Relaxed surfaces of PrAuCd (P-62m)

Miller indices refer to the conventional cell with roughly a = 7.9 Å, c = 4.0 Å. A slab's termination, or an adsorbate's site, needn't be the most stable one. Unless it was free, the lattice is the bulk crystal's, which may come from another functional.

A (11-21) slab (12 Au, 12 Cd and 12 Pr atoms), relaxed in r2SCAN with the first 18 atoms held:
36
Lattice="8.8934 0 0 -1.6582 8.7374 0 0 0 25.4823" pbc="T T F"
Cd 0.034 0.041 10.641
Au 1.859 2.245 10.615
Pr 5.148 6.217 11.144
Cd 4.579 2.796 11.311
Cd 1.893 5.02 11.311
Pr 7.892 3.158 11.768
Pr 1.631 8.342 11.768
Au 6.306 0.455 12.032
Au -0.729 6.28 12.032
Au 3.718 4.49 13.45
Cd 1.893 2.286 13.476
Pr 7.007 8.462 13.979
Cd 6.438 5.041 14.146
Cd 3.752 7.265 14.146
Pr 5.148 1.85 14.603
Pr 0.858 5.403 14.603
Au 8.165 2.7 14.867
Au 1.13 8.525 14.867
Cd 5.435 6.564 7.888
Au 7.214 8.712 7.856
Cd 2.712 0.553 8.42
Cd 0.038 2.768 8.42
Pr 3.303 3.988 8.464
Pr 6.036 0.921 8.966
Pr -0.22 6.102 8.966
Au 6.324 4.047 9.155
Au 2.796 6.968 9.155
Au 5.587 6.747 16.327
Cd 3.778 4.563 16.4
Pr 1.698 2.051 16.705
Cd 7.4 0.725 17.028
Cd -0.668 7.405 17.028
Pr 6.964 4.15 17.307
Pr 2.778 7.616 17.307
Au 4.753 1.965 17.515
Au 1.044 5.036 17.515

A (11-21) slab (24 Au, 24 Cd and 24 Pr atoms), relaxed in r2SCAN with the first 26 atoms held:
72
Lattice="8.8934 0 0 3.3163 17.4748 0 0 0 26.9255" pbc="T T F"
Pr 3.289 0.395 11.768
Pr 9.55 5.58 11.768
Pr 4.947 9.132 11.768
Pr 11.208 14.317 11.768
Au 0.93 2.457 12.032
Au 7.964 8.282 12.032
Au 2.588 11.195 12.032
Au 9.622 17.02 12.032
Au 5.376 4.247 13.45
Au 7.034 12.985 13.45
Cd 3.551 6.451 13.476
Cd 5.21 15.188 13.476
Pr 8.665 0.275 13.979
Pr 10.324 9.013 13.979
Cd 5.41 1.472 14.146
Cd 8.096 3.696 14.146
Cd 7.069 10.21 14.146
Cd 9.754 12.434 14.146
Pr 2.516 3.335 14.603
Pr 6.806 6.888 14.603
Pr 4.174 12.072 14.603
Pr 8.465 15.625 14.603
Au 2.789 0.212 14.867
Au 9.823 6.037 14.867
Au 4.447 8.95 14.867
Au 11.481 14.775 14.867
Au 8.863 0.058 7.948
Cd 7.083 2.196 7.944
Cd 3.414 14.738 8.401
Cd 6.02 16.913 8.43
Pr 4.952 4.744 8.488
Cd 1.698 6.041 8.546
Cd 4.264 8.156 8.52
Pr 6.652 13.446 8.504
Pr 1.426 2.647 8.988
Pr 9.353 16.566 9
Pr 7.611 7.804 9.051
Pr 3.131 11.455 9.055
Au 4.445 1.775 9.161
Au 7.981 4.727 9.157
Au 6.055 10.504 9.233
Au 9.652 13.462 9.234
Cd 1.696 8.685 10.493
Au 5.19 15.227 10.637
Au 3.533 6.464 10.691
Cd 3.375 17.407 10.754
Pr 6.792 2.546 11.212
Pr 8.465 11.254 11.162
Cd 3.537 3.688 11.329
Cd 6.253 5.94 11.337
Cd 7.894 14.687 11.341
Cd 5.213 12.47 11.354
Au 7.249 1.97 16.265
Au 8.921 10.713 16.321
Cd 5.433 4.184 16.369
Cd 7.109 12.882 16.388
Pr 3.366 6.702 16.703
Pr 5.014 15.391 16.742
Cd 1.101 1.423 17.011
Cd 9.056 8.001 17.026
Cd 2.656 10.058 17.044
Cd 10.62 16.656 17.037
Pr 8.616 4.589 17.345
Pr 6.1 9.849 17.305
Pr 10.297 13.307 17.323
Pr 4.429 1.106 17.364
Au 2.737 3.764 17.514
Au 6.408 6.773 17.512
Au 4.367 12.406 17.513
Au 8.028 15.463 17.514
Au 3.784 16.964 18.918
Cd 7.551 1.642 19.075

A (10-11) slab (18 Au, 18 Cd and 18 Pr atoms), relaxed in r2SCAN with the first 20 atoms held:
54
Lattice="8.8934 0 0 1.859 14.1688 0 0 0 26.0493" pbc="T T F"
Cd 7.201 5.743 11.276
Cd 3.684 12.827 11.276
Pr 4.719 0.548 11.603
Pr 1.202 7.632 11.603
Cd 8.032 0.696 12.166
Cd 4.515 7.781 12.166
Au 6.306 3.131 12.442
Au 2.789 10.215 12.442
Au 1.859 0.923 13.025
Pr 9.322 3.804 13.025
Au 7.235 8.007 13.025
Pr 5.805 10.888 13.025
Au 2.789 5.8 13.607
Au 8.165 12.884 13.607
Cd 3.684 2.953 13.883
Cd 9.06 10.037 13.883
Pr 5.805 5.502 14.446
Pr 2.288 12.586 14.446
Cd 9.06 6.666 14.773
Cd 5.543 13.75 14.773
Cd 5.326 4.716 7.976
Pr 8.147 6.713 8.311
Pr 4.701 13.895 8.366
Cd 2.703 6.759 8.704
Cd 8.073 13.935 8.759
Au 4.534 2.17 9.007
Au 9.894 9.126 9.064
Au 5.367 7.12 9.458
Au 1.864 14.142 9.488
Pr 7.539 2.823 9.578
Pr 3.993 9.915 9.62
Au 0.902 4.878 10.095
Au 6.286 11.965 10.088
Cd 1.83 2.096 10.31
Cd 7.183 9.179 10.293
Pr 9.332 11.647 10.879
Pr 3.93 4.559 10.972
Pr 6.609 1.478 15.077
Pr 3.066 8.527 15.177
Cd 6.331 8.745 15.733
Cd 0.939 1.666 15.763
Au 8.175 4.085 15.965
Au 4.658 11.148 15.95
Pr 2.294 4.643 16.434
Pr 7.668 11.725 16.466
Au 3.687 1.864 16.59
Au 9.119 8.919 16.559
Au 4.705 6.557 16.982
Au 10.017 13.717 17.05
Cd 2.011 10.931 17.288
Cd 5.585 3.775 17.351
Pr 7.646 6.515 17.698
Pr 4.136 13.577 17.721
Cd 5.628 0.454 18.075

A (0001) slab (9 Au, 9 Cd and 9 Pr atoms), relaxed in r2SCAN with the first 9 atoms held:
27
Lattice="7.9094 0 0 -3.9547 6.8498 0 0 0 25.7251" pbc="T T F"
Cd 2.013 0 11.846
Cd -1.007 1.744 11.846
Au 3.955 2.283 11.846
Au 0 4.567 11.846
Cd 2.948 5.106 11.846
Au 0 0 13.879
Pr 4.693 0 13.879
Pr 1.608 2.785 13.879
Pr -2.347 4.064 13.879
Cd 2.163 0 7.79
Cd -1.081 1.873 7.79
Cd 2.873 4.977 7.79
Au 3.955 2.283 7.946
Au 0 4.567 7.946
Au 0 0 9.686
Pr 4.773 0 9.858
Pr 1.568 2.716 9.858
Pr -2.387 4.134 9.858
Cd 2.039 0 15.871
Cd -1.019 1.766 15.871
Cd 2.935 5.084 15.871
Au 3.955 2.283 15.978
Au 0 4.567 15.978
Pr 4.802 0 17.79
Pr 1.554 2.691 17.79
Pr -2.401 4.158 17.79
Au 0 0 17.884

A (20-21) slab (24 Au, 24 Cd and 24 Pr atoms), relaxed in r2SCAN with the first 34 atoms held:
72
Lattice="11.3442 0 0 5.8295 14.8265 0 0 0 26.0379" pbc="T T F"
Pr 7.466 5.28 11.22
Pr 16.052 12.694 11.22
Au 4.372 5.846 11.273
Au 12.959 13.259 11.273
Au 2.915 1.084 11.709
Cd 11.398 1.094 11.733
Cd 5.074 2.961 11.685
Pr 1.794 4.099 11.709
Cd 8.641 8.507 11.733
Au 11.502 8.497 11.709
Cd 13.661 10.374 11.685
Pr 10.38 11.512 11.709
Au 10.044 3.736 12.146
Au 7.287 11.149 12.146
Pr 8.072 1.287 12.198
Pr 5.315 8.7 12.198
Cd 13.661 7.152 13.019
Cd 10.904 14.566 13.019
Pr 10.38 6.365 13.84
Pr 7.623 13.778 13.84
Au 7.287 6.93 13.892
Au 15.874 14.343 13.892
Au 5.83 2.168 14.329
Cd 7.989 4.045 14.305
Pr 4.708 5.183 14.329
Au 14.416 9.582 14.329
Cd 5.231 11.459 14.305
Pr 13.295 12.596 14.329
Cd 2.968 2.178 14.352
Cd 11.555 9.591 14.352
Pr 10.987 2.371 14.818
Au 12.959 4.82 14.765
Pr 8.229 9.784 14.818
Au 10.202 12.233 14.765
Cd 7.664 5.13 8.018
Pr 4.529 4.116 8.779
Au 12.84 4.679 8.827
Pr 13.222 11.554 8.779
Au 10.138 12.106 8.831
Cd 8.438 0.024 9.049
Cd 2.109 1.717 9.009
Cd 5.684 7.397 8.987
Cd 10.731 9.218 9.013
Au 8.501 7.52 9.107
Pr 7.404 10.444 9.148
Au 17.031 14.796 9.147
Pr 10.187 2.985 9.17
Au 7.146 2.613 9.479
Au 4.402 9.987 9.574
Pr 5.162 0.188 9.663
Pr 13.723 7.601 9.657
Cd 10.684 6.113 10.262
Cd 7.964 13.543 10.271
Cd 7.998 0.885 15.792
Cd 5.216 8.312 15.76
Pr 4.722 0.026 16.375
Pr 13.304 7.445 16.387
Au 10.231 7.943 16.465
Au 1.625 0.553 16.553
Au 8.761 3.386 16.924
Pr 7.671 6.317 16.881
Au 6.097 10.745 16.896
Pr 16.244 13.677 16.876
Cd 5.972 3.217 17.023
Cd 10.952 5.137 17.047
Cd 14.583 10.587 17.026
Cd 8.169 12.584 16.984
Au 4.536 5.835 17.208
Au 13.103 13.178 17.206
Pr 2.604 3.411 17.263
Pr 11.134 10.769 17.256
Cd 10.928 2.093 18.022
